Relaxed structures from a DFT study of the gas-phase reaction Ru(C6H6) + Si(NH2)4 → RuH(NHSi(NH2)3)(C6H6); second reactant: a molecular model of an amino group, surface modeled: silicon nitride

They can include metastable forms and fragments. Learned potentials proposed many of the starting structures.

A free molecule (6 C, 14 H, 4 N, 1 Ru and 1 Si atoms, singlet), relaxed in ωB97X-D3(BJ):
26
pbc="F F F"
Ru -0.516 -0.362 -0.22
C -2.201 -1.714 0.135
H -3.03 -1.586 0.83
C -2.257 -1.164 -1.181
H -3.133 -0.593 -1.492
C -1.154 -1.288 -2.066
H -1.186 -0.819 -3.05
C 0.018 -1.998 -1.642
H 0.89 -2.027 -2.299
C 0.098 -2.551 -0.358
H 1.011 -3.046 -0.022
C -0.989 -2.322 0.552
H -0.892 -2.645 1.592
H -1.324 1.007 -0.061
N 1.07 0.833 -0.901
H 0.973 1.314 -1.782
Si 1.217 1.683 0.531
N 0.49 0.365 1.534
H -0.099 0.687 2.29
H 1.148 -0.31 1.901
N 2.828 2.092 0.943
H 3.606 1.624 0.51
H 3.09 2.677 1.719
N 0.305 3.079 0.982
H 0.717 3.982 0.799
H -0.679 3.083 0.756

The reactants' complex (6 C, 14 H, 4 N, 1 Ru and 1 Si atoms, triplet), relaxed in ωB97X-D3(BJ):
26
pbc="F F F"
Ru -0.062 1.318 -0.435
C -0.171 1.465 -2.626
H -1.007 1.796 -3.246
C -0.013 0.082 -2.322
H -0.721 -0.648 -2.724
C 1.075 -0.346 -1.515
H 1.184 -1.405 -1.267
C 2.002 0.6 -1.002
H 2.844 0.269 -0.389
C 1.846 1.984 -1.304
H 2.558 2.713 -0.911
C 0.768 2.415 -2.13
H 0.648 3.475 -2.362
N 0.879 -1.134 1.955
H 1.481 -0.584 1.361
H 1.317 -1.985 2.272
Si -0.805 -1.085 1.664
N -1.098 0.642 1.437
H -2.078 0.874 1.313
H -0.727 1.218 2.184
N -1.623 -1.774 0.331
H -1.761 -2.77 0.275
H -1.502 -1.346 -0.576
N -1.487 -1.87 3.024
H -2.46 -2.126 3.051
H -1.085 -1.776 3.942
